Relaxed surfaces of Ti5N4ZnHg (P3m1)

Miller indices refer to the conventional cell with roughly a = 3.0 Å, c = 16.3 Å. A slab's termination, or an adsorbate's site, needn't be the most stable one. Unless it was free, the lattice is the bulk crystal's, which may come from another functional.

A (01-13) slab (5 Hg, 20 N, 25 Ti and 5 Zn atoms), relaxed in r2SCAN with the first 21 atoms held:
55
Lattice="3.0177 0 0 -1.5088 18.0983 0 0 0 26.2826" pbc="T T F"
N 1.509 1.464 11.053
Ti 0 2.959 11.301
N 1.509 4.448 11.552
Zn 1.509 8.122 11.719
Ti 0 5.805 11.866
Ti 0 13.444 12.061
Hg 1.509 10.935 12.3
N 1.509 14.781 12.385
Ti 0 16.279 12.631
N 1.509 17.773 12.88
Ti 1.509 1.132 13.146
N 0 2.596 13.409
Ti 1.509 4.091 13.657
N 0 5.58 13.907
Zn 0 9.254 14.075
Ti 1.509 6.937 14.222
Ti 1.509 14.576 14.416
Hg 0 12.067 14.656
N 0 15.913 14.74
Ti 1.509 17.411 14.987
N 1.509 0.807 15.235
Hg 1.509 8.865 7.192
Ti 0 11.353 7.45
N 1.509 12.653 7.56
Ti 0 14.085 8.061
N 1.509 15.57 8.184
Ti 0 16.997 8.585
N 0 0.353 8.657
Ti 1.509 1.772 9.072
N 0 3.307 9.135
Zn 0 6.971 9.339
Ti 1.509 4.583 9.509
Ti 1.509 12.28 9.677
Hg 0 9.719 9.861
N 0 13.677 10.039
Ti 1.509 15.139 10.311
N 0 16.644 10.534
Ti 0 0.031 10.809
Ti 0 2.238 15.478
N 1.509 3.721 15.751
Ti 0 5.216 15.97
N 1.509 6.658 16.247
Zn 1.509 10.348 16.297
Ti 0 8.058 16.574
Ti 0 15.813 16.795
Ti 1.509 0.513 17.218
N 1.509 17.081 17.154
Hg 1.509 13.373 17.301
N 0 1.916 17.635
Ti 1.509 3.365 17.703
N 0 4.79 18.103
Ti 1.509 6.269 18.225
Zn 0 11.259 18.464
N 0 7.696 18.695
Ti 1.509 9.02 18.777

A (0001) slab (1 Hg, 4 N, 5 Ti and 1 Zn atoms), relaxed in r2SCAN with the first 5 atoms held:
11
Lattice="3.0177 0 0 -1.5088 2.6134 0 0 0 28.7289" pbc="T T F"
Ti 0 1.742 12.023
N 1.509 0.871 13.262
Ti 0 0 14.46
N 0 1.742 15.666
Ti 1.509 0.871 16.906
Hg 0 1.742 7.351
Ti 1.509 0.871 9.716
N 0 0 10.778
N 0 0 18.144
Ti 0 1.742 19.234
Zn 1.509 0.871 21.342

A (01-12) slab (5 Hg, 20 N, 25 Ti and 5 Zn atoms), relaxed in r2SCAN with the first 23 atoms held:
55
Lattice="3.0177 0 0 0 17.1289 0 0 0 28.5621" pbc="T T F"
Ti 1.509 0.797 11.709
N 0 2.211 12.171
Hg 1.509 10.623 12.22
Ti 0 13.141 12.327
Ti 1.509 3.658 12.622
N 1.509 14.422 12.832
N 0 5.098 13.075
Ti 0 15.871 13.282
Ti 1.509 6.399 13.573
N 1.509 0.188 13.734
Zn 0 8.715 13.746
Ti 0 1.594 14.198
N 1.509 3.008 14.66
Hg 0 11.421 14.708
Ti 1.509 13.939 14.816
Ti 0 4.455 15.111
N 0 15.219 15.321
N 1.509 5.896 15.564
Ti 1.509 16.668 15.771
Ti 0 7.197 16.062
N 0 0.985 16.223
Zn 1.509 9.512 16.235
Ti 1.509 2.392 16.687
Ti 0 11.781 7.531
N 1.509 13.037 7.754
Ti 0 14.36 8.464
N 1.509 15.803 8.781
Ti 0 0.02 9.367
Hg 0 9.67 9.539
N 1.509 1.451 9.643
Ti 1.509 12.293 9.789
Ti 0 2.798 10.257
N 0 13.651 10.355
N 1.509 4.298 10.531
Ti 1.509 15.069 10.83
Ti 0 5.521 11.077
Zn 1.509 7.905 11.223
N 0 16.515 11.251
N 0 3.806 17.143
Hg 1.509 12.333 17.343
Ti 0 14.853 17.393
Ti 1.509 5.249 17.564
N 1.509 16.078 17.866
N 0 6.642 18.031
Ti 0 0.428 18.152
Ti 1.509 7.976 18.55
Zn 0 10.268 18.568
N 1.509 1.767 18.757
Ti 0 3.192 19.036
N 1.509 4.54 19.623
Ti 0 5.99 19.94
Hg 0 13.168 20.084
N 1.509 7.339 20.596
Ti 0 8.634 20.857
Zn 1.509 10.866 20.957

A (01-11) slab (4 Hg, 16 N, 20 Ti and 4 Zn atoms), relaxed in r2SCAN with the first 20 atoms held:
44
Lattice="3.0177 0 0 -1.5088 16.5199 0 0 0 27.8181" pbc="T T F"
N 0 16.026 11.95
N 0 4.459 12.038
Hg 1.509 10.05 12.025
Ti 0 12.523 12.511
Ti 0 0.826 12.62
Ti 1.509 5.671 12.727
Zn 0 7.933 13.246
N 1.509 13.713 13.203
N 1.509 2.155 13.29
Ti 0 15.078 13.866
Ti 0 3.517 13.954
N 1.509 16.439 14.53
N 1.509 4.873 14.619
Hg 0 10.463 14.605
Ti 1.509 12.937 15.091
Ti 1.509 1.24 15.201
Ti 0 6.084 15.307
Zn 1.509 8.347 15.827
N 0 14.126 15.783
N 0 2.568 15.87
Ti 0 11.934 7.553
N 1.509 13.13 7.968
Ti 0 14.33 8.88
Hg 0 9.539 9.18
N 1.509 15.712 9.404
Ti 1.509 12.085 9.869
Ti 1.509 0.407 10.182
N 0 13.325 10.643
N 0 1.797 10.708
Zn 1.509 7.659 10.744
Ti 1.509 14.659 11.321
Ti 1.509 3.058 11.508
Ti 1.509 15.529 16.314
Ti 1.509 3.924 16.492
N 1.509 0.269 17.115
N 0 5.23 17.167
Hg 1.509 11.013 17.45
Ti 0 1.652 17.634
Ti 1.509 6.473 17.913
Zn 0 8.708 18.223
N 1.509 2.874 18.413
Ti 0 4.254 18.943
N 1.509 5.464 19.841
Ti 0 6.673 20.218
